Relaxed surfaces of TiSnSb (Fddd)

Miller indices refer to the conventional cell with roughly a = 5.4 Å, b = 9.8 Å, c = 19.2 Å. A slab's termination, or an adsorbate's site, needn't be the most stable one. Unless it was free, the lattice is the bulk crystal's, which may come from another functional.

A (011) slab (12 Sb, 12 Sn and 12 Ti atoms), relaxed in PBEsol:
36
Lattice="5.4276 0 0 0 10.8012 0 0 0 26.3457" pbc="T T F"
Sb 1.952 2.911 7.425
Sb 0.762 8.311 7.425
Ti 4.709 2.623 7.857
Ti 3.432 8.023 7.857
Sn 3.44 0.058 8.049
Sn 4.701 5.459 8.049
Sn 0.671 0.788 9.494
Sn 2.043 6.189 9.494
Ti 0.637 3.751 9.925
Ti 2.076 9.151 9.925
Sb 3.396 2.96 10.401
Sb 4.745 8.36 10.401
Sb 3.397 0.265 11.67
Sb 4.744 5.666 11.67
Ti 2.024 4.834 12.1
Ti 0.689 10.235 12.1
Sn 0.668 2.338 12.46
Sn 2.046 7.738 12.46
Sn 3.382 3.063 13.885
Sn 4.76 8.463 13.885
Ti 4.738 0.566 14.246
Ti 3.403 5.967 14.246
Sb 0.683 5.135 14.676
Sb 2.03 10.536 14.676
Sb 0.682 2.441 15.945
Sb 2.031 7.841 15.945
Ti 3.351 1.65 16.421
Ti 4.79 7.051 16.421
Sn 3.384 4.612 16.851
Sn 4.757 10.013 16.851
Sn 0.727 5.342 18.297
Sn 1.987 10.743 18.297
Ti 1.995 2.778 18.489
Ti 0.718 8.178 18.489
Sb 4.666 2.49 18.921
Sb 3.476 7.891 18.921

A (011) slab (12 Sb, 12 Sn and 12 Ti atoms), relaxed in PBEsol:
36
Lattice="5.4276 0 0 0 10.8012 0 0 0 26.2614" pbc="T T F"
Sn 0.972 1.02 7.461
Sn 1.742 6.421 7.461
Ti 0.683 3.804 7.784
Ti 2.031 9.205 7.784
Sb 3.367 3.161 7.981
Sb 4.774 8.562 7.981
Sb 3.467 0.288 9.36
Sb 4.675 5.689 9.36
Ti 1.955 4.84 9.935
Ti 0.759 10.24 9.935
Sn 0.715 2.332 10.281
Sn 1.999 7.732 10.281
Sn 3.398 3.073 11.675
Sn 4.743 8.473 11.675
Ti 4.74 0.575 12.013
Ti 3.401 5.976 12.013
Sb 0.679 5.13 12.487
Sb 2.035 10.531 12.487
Sb 0.679 2.442 13.774
Sb 2.035 7.843 13.774
Ti 3.401 1.597 14.248
Ti 4.74 6.998 14.248
Sn 3.398 4.5 14.586
Sn 4.743 9.901 14.586
Sn 0.715 5.241 15.981
Sn 1.999 10.641 15.981
Ti 1.955 2.733 16.327
Ti 0.759 8.134 16.327
Sb 4.675 1.884 16.901
Sb 3.467 7.285 16.901
Sb 3.367 4.412 18.281
Sb 4.774 9.812 18.281
Ti 0.683 3.769 18.478
Ti 2.031 9.169 18.478
Sn 1.742 1.152 18.801
Sn 0.972 6.553 18.801

A (010) slab (12 Sb, 12 Sn and 12 Ti atoms), relaxed in PBEsol:
36
Lattice="5.4276 0 0 2.7138 9.6543 0 0 0 28.4052" pbc="T T F"
Sn 2.035 7.241 7.563
Sb 0.719 0.791 8.036
Sb 6.066 4.036 8.036
Ti 3.386 4.843 8.219
Ti 6.112 9.639 8.219
Sn 4.749 7.241 8.986
Sn 3.392 2.414 9.743
Ti 2.071 0.038 10.569
Ti 4.714 4.79 10.569
Sb 2.024 5.725 10.582
Sb 7.475 8.756 10.582
Sn 0.678 2.414 11.328
Sn 4.749 7.241 12.209
Sb 3.392 0.922 12.995
Sb 3.392 3.905 12.995
Ti 6.1 4.855 12.99
Ti 3.398 9.626 12.99
Sn 2.035 7.241 13.815
Sn 0.678 2.414 14.591
Ti 4.744 0.028 15.415
Ti 2.041 4.799 15.415
Sb 4.749 5.749 15.41
Sb 4.749 8.732 15.41
Sn 3.392 2.414 16.196
Sn 2.035 7.241 17.077
Sb 0.667 0.898 17.823
Sb 6.118 3.929 17.823
Ti 3.428 4.865 17.836
Ti 6.071 9.617 17.836
Sn 4.749 7.241 18.662
Sn 3.392 2.414 19.419
Ti 2.029 0.016 20.186
Ti 4.755 4.811 20.186
Sb 2.076 5.618 20.369
Sb 7.423 8.863 20.369
Sn 0.678 2.414 20.842

A (111) slab (12 Sb, 12 Sn and 12 Ti atoms), relaxed in PBEsol:
36
Lattice="5.5521 0 0 1.3265 9.9404 0 0 0 28.0596" pbc="T T F"
Sb 2.771 1.441 7.511
Sb 2.655 4.471 7.929
Sn 4.162 7.675 8.237
Ti 5.494 5.169 8.292
Sn 5.634 2.424 8.965
Ti 4.172 0.033 9.516
Sn 1.366 7.425 9.52
Ti 2.81 9.902 9.501
Ti 1.366 4.715 10.546
Sn 2.817 2.187 10.746
Sb 4.174 5.56 10.774
Sb 4.201 8.488 11.56
Sb 0.071 0.36 11.966
Sn 1.419 6.673 12.641
Sb 5.617 3.241 12.673
Ti 2.838 4.11 12.848
Sn 2.872 1.414 13.832
Ti 2.829 8.842 14.032
Ti 5.622 8.783 14.028
Sn 4.253 6.271 14.227
Ti 4.286 3.575 15.211
Sn 0.154 1.012 15.418
Sb 1.507 4.444 15.387
Sb 1.501 7.325 16.094
Sb 4.25 9.137 16.5
Sb 2.951 2.124 17.286
Sn 4.308 5.498 17.314
Ti 5.759 2.97 17.513
Sn 0.207 0.26 18.54
Ti 2.953 7.652 18.543
Ti 5.642 7.723 18.559
Sn 1.49 5.261 19.094
Sn 2.962 0.009 19.823
Ti 1.631 2.516 19.768
Sb 4.47 3.214 20.131
Sb 4.353 6.243 20.549

A (001) slab (8 Sb, 8 Sn and 8 Ti atoms), relaxed in PBEsol:
24
Lattice="5.4276 0 0 2.7138 4.8437 0 0 0 34.0086" pbc="T T F"
Sn 1.928 1.216 7.775
Sb 5.996 3.636 8.893
Ti 4.64 1.214 9.684
Ti 3.282 3.635 9.76
Sb 1.926 1.214 10.73
Sn 4.629 2.827 12.16
Sn 7.363 4.441 12.16
Sb 1.925 1.212 13.784
Ti 5.996 3.633 14.542
Ti 4.639 1.211 14.615
Sb 3.281 3.633 15.507
Sn 3.282 0.404 17.004
Sn 5.996 2.017 17.004
Sb 3.281 3.632 18.502
Ti 1.925 1.21 19.393
Ti 5.996 3.632 19.466
Sb 4.639 1.21 20.225
Sn 1.935 2.824 21.848
Sn 4.629 4.438 21.849
Sb 4.64 1.208 23.278
Ti 3.282 3.63 24.249
Ti 1.926 1.208 24.325
Sb 5.996 3.629 25.116
Sn 4.641 1.206 26.233
